Relaxed crystal structures

K2UGeO6 (P42/m), relaxed in r2SCAN+rVV10:
{"group": "P4_2/m", "cell": {"a": 5.747, "c": 9.669}, "sites": [["K", "2c", 0, 0.5, 0], ["K", "2e", 0, 0, 0.25], ["U", "2d", 0, 0.5, 0.5], ["Ge", "2f", 0.5, 0.5, 0.25], ["O", "4j", 0.205, 0.1217, 0], ["O", "8k", 0.2658, 0.3813, 0.3446]]}

UB2O6 (C2/c), relaxed in PBEsol:
{"group": "C2/c", "cell": {"a": 12.513, "b": 4.187, "c": 10.519, "beta": 121.41}, "sites": [["U", "4e", 0, 0.2747, 0.25], ["B", "8f", 0.1977, 0.6813, 0.2468], ["O", "8f", 0.0892, 0.2797, 0.4479], ["O", "8f", 0.0995, 0.7925, 0.2503], ["O", "8f", 0.2032, 0.3502, 0.2431]]}

NaUO2(BO3) (Cm), relaxed in r2SCAN+rVV10:
{"group": "Cm", "cell": {"a": 11.444, "b": 4.848, "c": 4.199, "beta": 114.16}, "sites": [["U", "2a", 0, 0, 0], ["Na", "2a", 0.2431, 0.5, 0.2234], ["B", "2a", -0.0044, 0.5, 0.3814], ["O", "2a", 0.1735, 0, 0.1793], ["O", "2a", 0.8254, 0, 0.8174], ["O", "2a", 0.025, 0.5, 0.0938], ["O", "4b", -0.0183, 0.247, 0.4974]]}

KUO2(BO3) (P1), no spin, relaxed in r2SCAN+rVV10:
{"group": "P1", "cell": {"a": 7.375, "b": 4.819, "c": 4.215, "alpha": 90.83, "beta": 114.82, "gamma": 65.78}, "sites": [["U", "1a", 0, 0, 0], ["K", "1a", 0.4652, 0.1823, 0.1197], ["B", "1a", -0.0005, 0.5008, 0.384], ["O", "1a", 0.3021, 0.794, 0.2059], ["O", "1a", 0.6979, 0.2111, 0.7947], ["O", "1a", 0.0309, 0.4838, 0.0833], ["O", "1a", 0.0302, 0.2294, 0.5385], ["O", "1a", 0.943, 0.7837, 0.4774]]}

KUO2(BO3) (P1), relaxed in r2SCAN+rVV10:
{"group": "P1", "cell": {"a": 7.375, "b": 4.819, "c": 4.215, "alpha": 90.84, "beta": 114.85, "gamma": 65.79}, "sites": [["U", "1a", 0, 0, 0], ["K", "1a", 0.4651, 0.1822, 0.1194], ["B", "1a", -0.0006, 0.5008, 0.384], ["O", "1a", 0.3021, 0.794, 0.2061], ["O", "1a", 0.6978, 0.2111, 0.7945], ["O", "1a", 0.0309, 0.4838, 0.0834], ["O", "1a", 0.0303, 0.2294, 0.5385], ["O", "1a", 0.9429, 0.7837, 0.4773]]}

LiUO2(BO3) (P1), relaxed in r2SCAN+rVV10:
{"group": "P1", "cell": {"a": 5.799, "b": 4.875, "c": 4.106, "alpha": 89.95, "beta": 110.22, "gamma": 61.73}, "sites": [["U", "1a", 0, 0, 0], ["Li", "1a", 0.5013, 0.1442, 0.2563], ["B", "1a", 0.0023, 0.5005, 0.3877], ["O", "1a", 0.3837, 0.8039, 0.1802], ["O", "1a", 0.6108, 0.2043, 0.8212], ["O", "1a", 0.0895, 0.4614, 0.1108], ["O", "1a", -0.0148, 0.2551, 0.5089], ["O", "1a", 0.9255, 0.7899, 0.4805]]}

LiUO2(BO3) (P-1), relaxed in r2SCAN+rVV10:
{"group": "P-1", "cell": {"a": 6.387, "b": 6.845, "c": 5.973, "alpha": 80.63, "beta": 53.92, "gamma": 89.57}, "sites": [["U", "2i", 0.1509, 0.2505, 0.0048], ["Li", "2i", 0.1768, 0.1349, 0.4993], ["B", "2i", 0.6928, 0.249, 0.0074], ["O", "2i", 0.9238, 0.1796, 0.3927], ["O", "2i", 0.361, 0.2796, 0.6238], ["O", "2i", 0.4464, 0.2284, 0.0871], ["O", "2i", 0.8463, 0.0935, -0.05], ["O", "2i", 0.8165, 0.4201, -0.0099]]}

LiUO2(BO3) (P1), relaxed in PBEsol:
{"group": "P1", "cell": {"a": 5.86, "b": 4.872, "c": 4.085, "alpha": 90.04, "beta": 109.99, "gamma": 62.75}, "sites": [["U", "1a", 0, 0, 0], ["Li", "1a", 0.5005, 0.1464, 0.2573], ["B", "1a", 0.0029, 0.5009, 0.3878], ["O", "1a", 0.3761, 0.8126, 0.1765], ["O", "1a", 0.6186, 0.1976, 0.8251], ["O", "1a", 0.0918, 0.4618, 0.1112], ["O", "1a", -0.0159, 0.2551, 0.5091], ["O", "1a", 0.9259, 0.7901, 0.4816]]}
